Relaxed point defects in MgZn2Te3 (Cc)

Each is one defect in a periodic cell, named by the atoms that it adds and removes. Nearby atoms may have rearranged, and its site needn't be the most stable one. Unless it was free, the lattice is the bulk crystal's, which may come from another functional.

One interstitial Cu atom (CuMg8Te24Zn16), relaxed in r2SCAN+rVV10 with the lattice free:
49
Lattice="6.3287 6.6076 -7.1717 12.6556 -0.0311 -14.3738 -2.5697 13.2129 -14.3252" pbc="T T T"
Te 13.881 16.381 -31.367
Zn 13.911 16.451 -28.712
Zn 10.102 18.712 -28.685
Te 12.715 14.278 -27.784
Zn 12.663 9.935 -25.111
Mg 8.847 12.054 -25.125
Zn 12.708 14.192 -25.141
Zn 8.829 16.526 -25.141
Te 7.563 14.375 -24.286
Te 15.151 9.757 -24.183
Te 11.465 12.085 -24.178
Zn 15.183 9.841 -21.532
Zn 11.401 12.127 -21.527
Mg 7.572 14.343 -21.52
Zn 3.767 16.464 -21.511
Mg 11.369 7.744 -21.447
Te 6.288 12.005 -20.714
Te 14.006 7.667 -20.59
Te 10.063 10.029 -20.592
Te 6.249 16.601 -20.571
Zn 13.954 3.312 -17.952
Mg 6.367 12.032 -17.964
Zn 13.951 7.687 -17.939
Zn 10.155 9.958 -17.934
Zn 2.52 14.297 -17.929
Mg 10.139 5.451 -17.805
Te 8.857 7.802 -17.102
Te 5.033 14.347 -17.05
Te 12.784 5.493 -17.009
Te 5.008 9.736 -17.04
Te 1.353 12.101 -17.006
Cu 4.703 12.013 -15.775
Mg 12.655 1.1 -14.378
Zn 1.171 12.11 -14.357
Mg 8.852 7.738 -14.334
Zn 5.073 9.879 -14.317
Te 11.354 3.383 -13.461
Te 7.575 5.4 -13.534
Te 3.874 7.706 -13.422
Te 7.552 10.027 -13.411
Te 3.665 12.04 -13.401
Mg 7.612 5.465 -10.765
Zn 3.829 7.703 -10.764
Te 6.333 7.794 -9.944
Te 6.311 3.188 -9.841
Te 2.636 5.522 -9.83
Zn 2.532 5.525 -7.181
Te 5.043 5.41 -6.362
Te 5.159 1.074 -6.251

One interstitial H atom (HMg12Te36Zn24, net moment 1 μB), relaxed in r2SCAN+rVV10 with the lattice free:
73
Lattice="8.8951 -6.5908 7.1548 8.9037 6.588 7.1415 12.7826 -0.0205 28.588" pbc="T T T"
Zn 2.601 1.111 3.565
Te 5.095 1.213 4.396
Te 5.067 -3.378 4.501
Mg 8.914 -5.474 7.181
Mg 5.122 1.135 7.156
Zn 8.915 3.29 7.172
Te 7.621 -3.17 8.049
Te 7.746 1.096 8.068
Zn 7.73 -3.135 10.686
Mg 11.486 -1.102 10.738
Zn 7.679 1.122 10.71
Zn 11.491 3.359 10.711
Te 10.18 1.216 11.527
Te 10.174 -3.377 11.648
Te 10.326 5.529 11.643
Te 14.104 -1.063 11.675
Te 6.485 -1.042 11.662
Zn 10.225 -3.318 14.305
Zn 14.058 -1.086 14.325
Mg 10.192 1.152 14.285
Zn 14.027 3.268 14.293
Te 8.925 -1.174 15.114
Te 12.735 5.408 15.118
Te 12.711 -3.181 15.218
Te 16.529 -1.174 15.22
Te 12.821 1.094 15.194
Zn 12.644 1.103 17.821
Zn 12.759 -3.251 17.864
Mg 12.769 5.469 17.873
Mg 16.548 -1.071 18.034
Te 15.187 1.342 18.572
Te 15.234 -3.395 18.795
Te 11.566 -1.085 18.804
Te 11.423 3.218 18.792
H 16.205 -0.35 19.956
Zn 15.294 -3.35 21.443
Zn 19.128 -1.07 21.439
Mg 15.374 1.01 21.351
Zn 11.5 -1.094 21.456
Zn 15.318 5.463 21.456
Te 13.993 -1.213 22.277
Te 14.046 3.316 22.329
Te 17.787 -3.167 22.355
Te 17.955 1.104 22.381
Zn 17.839 -3.229 25.004
Mg 14.047 -1.122 25.032
Zn 17.874 1.105 25.022
Zn 14.072 3.324 24.983
Mg 17.851 5.468 25.015
Te 16.565 -5.386 25.838
Te 20.373 1.195 25.844
Te 16.67 -1.065 25.946
Te 12.769 1.194 25.852
Te 16.548 3.199 25.935
Zn 20.441 -3.356 28.606
Zn 16.63 -1.1 28.592
Mg 20.413 1.122 28.604
Zn 16.611 3.247 28.585
Te 19.133 -1.205 29.411
Te 19.22 -5.508 29.532
Te 15.433 1.076 29.513
Te 23.031 1.06 29.528
Te 19.093 3.389 29.513
Zn 19.169 -5.502 32.178
Mg 19.16 -1.13 32.17
Zn 22.964 1.098 32.172
Zn 19.171 3.343 32.166
Te 21.787 -1.092 33.075
Te 21.648 3.199 33.103
Zn 21.729 -1.091 35.718
Mg 25.506 1.127 35.739
Te 24.221 -1.192 36.563
Te 24.199 3.397 36.651

One interstitial F atom (FMg12Te36Zn24), relaxed in r2SCAN+rVV10 with the lattice free:
73
Lattice="-8.9377 -6.5797 -7.1158 -0.0253 -13.175 0.0458 -5.0342 -13.2342 14.2916" pbc="T T T"
Mg -8.952 -18.644 -7.02
Zn -6.37 -9.884 -3.618
Mg -10.21 -20.898 -3.484
Zn -6.403 -18.666 -3.479
Zn -10.188 -16.417 -3.497
Mg -6.427 -14.305 -3.458
Zn -10.169 -12.106 -3.508
Te -7.688 -11.978 -2.655
Te -7.542 -7.699 -2.659
Te -3.872 -5.378 -2.725
Te -3.792 -14.222 -2.582
Te -3.907 -9.962 -2.606
Te -7.726 -16.571 -2.526
Zn -7.625 -20.863 0.028
Zn -3.849 -9.94 0.04
Zn -0.056 -7.696 0.04
Mg -3.824 -5.468 0.032
Zn -11.467 -23.119 0.08
Mg -11.471 -18.672 0.081
Zn -7.697 -16.457 0.139
Zn -11.366 -14.282 0.123
Zn -3.8 -14.29 0.06
Mg -7.672 -12.129 0.119
Te -8.958 -22.946 0.941
Te -1.291 -14.406 0.874
Te -5.119 -7.781 0.864
Te -8.834 -18.7 0.968
Te -5.162 -16.37 0.964
Te -5.013 -12.113 0.964
Te -1.368 -9.798 0.966
Te -1.207 -5.508 0.964
Te -8.95 -14.371 1.138
Zn -8.903 -22.933 3.58
Zn -8.907 -18.686 3.608
Zn -5.05 -16.443 3.607
Zn -5.039 -12.089 3.604
Mg -5.059 -7.733 3.637
Mg -12.72 -20.931 3.657
Mg -8.948 -14.219 4.126
Te -10.367 -24.955 4.282
Te -6.398 -18.572 4.412
Te -2.545 -11.985 4.432
Te -10.28 -16.651 4.516
Te -2.577 -16.594 4.542
Te -6.169 -14.267 4.521
Te -6.408 -10.002 4.507
Te -10.096 -20.827 4.579
Te -2.427 -7.681 4.574
F -9.041 -14.003 6.028
Mg -9.949 -25.709 6.94
Zn -13.89 -23.195 7.215
Zn -6.337 -23.107 7.21
Zn -10.188 -21.016 7.235
Mg -6.409 -18.643 7.171
Zn -10.205 -16.575 7.164
Zn -6.342 -14.265 7.165
Te -11.375 -23.234 8.03
Te -7.662 -20.976 8.008
Te -3.776 -18.707 8.049
Te -3.825 -14.405 8.018
Te -11.581 -27.666 8.103
Te -11.34 -18.79 8.129
Te -7.699 -16.372 8.083
Te -3.826 -9.796 8.072
Te -7.482 -25.251 8.19
Zn -3.903 -18.654 10.679
Zn -7.641 -16.451 10.722
Zn -7.596 -25.289 10.809
Zn -3.827 -23.065 10.763
Mg -7.609 -20.937 10.768
Te -5.08 -12.029 11.584
Te -4.986 -20.869 11.681
Te -5.178 -16.583 11.674

One interstitial C atom (CMg12Te36Zn24), relaxed in r2SCAN+rVV10 with the lattice free:
73
Lattice="8.8636 -6.5444 7.0313 8.8763 6.5808 7.0491 12.5101 0.0508 28.4423" pbc="T T T"
Zn 2.528 1.065 3.565
Te 5.048 1.212 4.346
Te 5.028 -3.406 4.475
Mg 5.584 2.559 6.719
Te 7.694 1.133 7.935
Te 7.523 -3.138 7.95
Zn 7.588 -3.209 10.599
Zn 7.601 1.088 10.581
Zn 11.415 3.325 10.608
Mg 11.549 -1.15 10.743
Te 10.125 1.157 11.417
Te 10.126 5.472 11.449
Te 10.071 -3.378 11.541
Te 14.378 -1.16 11.467
Te 6.346 -1.062 11.492
C 14.759 -1.83 13.523
Zn 9.854 -3.406 14.182
Mg 9.972 1.141 14.176
Zn 13.848 3.416 14.174
Te 16.585 -1.206 14.559
Zn 13.291 -1.083 14.58
Te 12.687 5.643 14.803
Te 8.696 -1.186 14.98
Te 12.559 1.278 15.164
Te 12.222 -3.338 15.301
Mg 16.368 -1.12 17.448
Mg 12.606 5.451 17.529
Zn 12.577 1.162 17.803
Zn 12.527 -3.299 17.902
Te 15.147 1.193 18.424
Te 15.105 -3.356 18.542
Te 11.406 -1.041 18.686
Te 11.277 3.265 18.692
Zn 15.141 -3.274 21.205
Zn 19.044 -1.089 21.186
Mg 15.062 1.113 21.195
Zn 15.093 5.516 21.183
Zn 11.302 -1.054 21.312
Te 17.604 -3.124 22.141
Te 13.8 -1.181 22.084
Te 17.643 0.993 22.148
Te 13.801 3.412 22.138
Zn 17.661 -3.208 24.796
Mg 13.839 -1.128 24.844
Zn 17.645 1.097 24.795
Zn 13.89 3.399 24.78
Mg 17.674 5.458 24.788
Te 16.382 -5.367 25.631
Te 20.135 1.102 25.649
Te 12.618 1.252 25.619
Te 16.345 3.214 25.729
Te 16.453 -1.064 25.768
Zn 20.147 -3.258 28.369
Zn 16.394 -1.046 28.408
Mg 20.176 1.083 28.38
Zn 16.312 3.259 28.382
Te 18.848 3.387 29.143
Te 22.818 1.138 29.195
Te 18.981 -5.449 29.308
Te 18.864 -1.156 29.3
Te 15.14 1.097 29.346
Zn 18.954 3.232 31.729
Zn 22.77 1.112 31.841
Zn 18.965 -5.35 31.951
Mg 18.88 -1.07 32.071
Te 21.557 -1.027 32.839
Te 21.418 3.164 32.777
Mg 21.421 -5.252 35.388
Mg 25.248 1.101 35.438
Zn 21.63 3.191 35.446
Zn 21.424 -1.009 35.495
Te 23.936 -1.158 36.385
Te 24.037 3.396 36.399
